Relaxed structures: Mo(110) on La-ended La2SiO5(010) (X1 oxyorthosilicate structure)

The metal film is strained to fit the substrate, and the learned potential PET-MAD placed it. DFT then relaxed the substrate's upper half and the film's two nearest planes, with the rest of the film rigid.

The substrate's slab alone (16 La, 40 O and 8 Si atoms), relaxed in r2SCAN+rVV10:
64
Lattice="7.0313 0 0 2.9526 8.806 0 0 0 34.4455" pbc="T T F"
O 2.617 0.568 5.5
O 3.69 7.233 5.8
O 7.977 7.459 6.141
Si 4.414 8.622 6.276
O 2.102 5.086 6.354
La 6.723 4.484 6.644
Si 2.289 6.706 6.583
O 7.289 0.803 6.786
La 4.588 0.858 6.802
O 4.977 3.192 6.811
O 5.32 8.224 7.728
O 2.571 6.842 8.183
La 3.194 4.381 8.369
O 5.388 5.584 8.367
O 7.787 3.578 8.479
O 3.207 1.915 8.947
Si 5.433 7.104 8.93
La 0.941 1.282 8.968
O 5.58 0.983 9.232
O 6.78 7.083 9.864
O 4.339 7.59 10.015
Si 4.402 1.766 10.079
O 4.752 3.325 10.448
La 6.888 4.609 10.467
O 2.148 5.282 10.501
La 9.002 7.651 10.564
O 0.614 0.857 11.379
O 4.041 0.889 11.376
La 5.482 7.832 12.122
O 8.11 3.354 12.268
La 3.38 4.519 12.341
O 5.646 5.406 12.32
Si 0.895 1.774 12.667
O 3.283 6.984 12.775
O 7.831 7.571 12.915
O 2.147 1.179 13.518
O 6.706 1.792 13.766
Si 9.061 7.005 13.836
O 4.338 3.321 14.171
La 4.503 0.957 14.342
La 6.569 4.299 14.269
O 1.845 5.434 14.259
O 5.835 7.912 15.052
O 9.223 7.978 15.123
La 0.997 0.975 15.729
O 5.125 5.47 15.907
O 7.824 3.319 16.047
La 3.049 4.144 16.075
Si 5.516 6.99 16.335
O 3.269 1.675 16.451
O 5.813 1.266 16.901
O 4.33 7.792 17.196
O 6.694 6.799 17.457
Si 4.403 1.666 17.665
O 2.128 5.362 17.801
La 8.902 7.662 17.831
O 4.443 3.22 18.178
La 6.877 4.27 18.257
O 4.141 0.523 18.777
La 5.298 7.689 19.444
O 5.494 5.557 19.737
O 3.088 7.181 19.732
O 1.265 3.602 19.756
La 3.172 4.736 19.772

The strained film alone (36 Mo atoms), relaxed in r2SCAN+rVV10:
36
Lattice="7.0313 0 0 2.9526 8.806 0 0 0 34.4455" pbc="T T F"
Mo 3.948 0.784 21.939
Mo 6.62 1.762 21.939
Mo 2.26 2.741 21.939
Mo 4.932 3.719 21.939
Mo 7.604 4.698 21.939
Mo 3.245 5.676 21.939
Mo 5.916 6.655 21.939
Mo 8.588 7.633 21.939
Mo 4.229 8.612 21.939
Mo 6.128 0.295 24.087
Mo 1.768 1.274 24.087
Mo 4.44 2.252 24.087
Mo 7.112 3.23 24.087
Mo 2.752 4.209 24.087
Mo 5.424 5.187 24.087
Mo 8.096 6.166 24.087
Mo 3.737 7.144 24.087
Mo 6.408 8.123 24.087
Mo 3.948 0.785 26.325
Mo 6.62 1.763 26.325
Mo 2.26 2.742 26.325
Mo 4.932 3.72 26.325
Mo 7.604 4.699 26.325
Mo 3.245 5.677 26.325
Mo 5.917 6.656 26.325
Mo 8.588 7.634 26.325
Mo 4.229 8.613 26.325
Mo 6.128 0.296 28.548
Mo 1.768 1.274 28.548
Mo 4.44 2.253 28.548
Mo 7.112 3.231 28.548
Mo 2.753 4.21 28.548
Mo 5.424 5.188 28.548
Mo 8.096 6.166 28.548
Mo 3.737 7.145 28.548
Mo 6.409 8.123 28.548
